Relaxed structures from a DFT study of perovskite BaSnO3; (110) film at -2% biaxial strain

They can include metastable forms, forms that only their symmetry keeps from distorting, and reference structures, such as a clean host or a free molecule. Many lattices were held, and may come from another functional. Learned potentials proposed many of the starting structures, and made any amorphous part.

A crystal, started in the perovskite structure (BaSnO3), relaxed in PBEsol while clamped as a (110) film:
{"group": "Cmmm", "cell": {"a": 5.713, "b": 5.904, "c": 4.04}, "sites": [["Ba", "2d", 0, 0, 0.5], ["O", "2c", 0, 0.5, 0.5], ["O", "4e", 0.25, 0.25, 0], ["Sn", "2b", 0, 0.5, 0]]}

A crystal, started in the perovskite structure (BaSnO3), relaxed in PBEsol while clamped as a (110) film:
{"group": "C2/m", "cell": {"a": 8.226, "b": 8.08, "c": 5.713, "beta": 133.99}, "sites": [["Ba", "4i", 0.2485, 0, 0.9985], ["O", "4g", 0, 0.2662, 0], ["O", "4h", 0, 0.2663, 0.5], ["O", "4i", 0.2159, 0, 0.466], ["Sn", "4f", 0.25, 0.25, 0.5]]}

A crystal, started in the perovskite structure (BaSnO3), relaxed in r2SCAN+rVV10 while clamped as a (110) film:
{"group": "Cmmm", "cell": {"a": 5.711, "b": 5.902, "c": 4.039}, "sites": [["Ba", "2a", 0, 0, 0], ["O", "2b", 0, 0.5, 0], ["O", "4f", 0.25, 0.25, 0.5], ["Sn", "2c", 0, 0.5, 0.5]]}

A crystal, started in the perovskite structure (BaSnO3), relaxed in LDA while clamped as a (110) film:
{"group": "C2/m", "cell": {"a": 8.153, "b": 8.007, "c": 5.662, "beta": 133.98}, "sites": [["Ba", "4i", 0.2484, 0, 0.9984], ["O", "4g", 0, 0.2651, 0], ["O", "4h", 0, 0.2652, 0.5], ["O", "4i", 0.2178, 0, 0.468], ["Sn", "4f", 0.25, 0.25, 0.5]]}
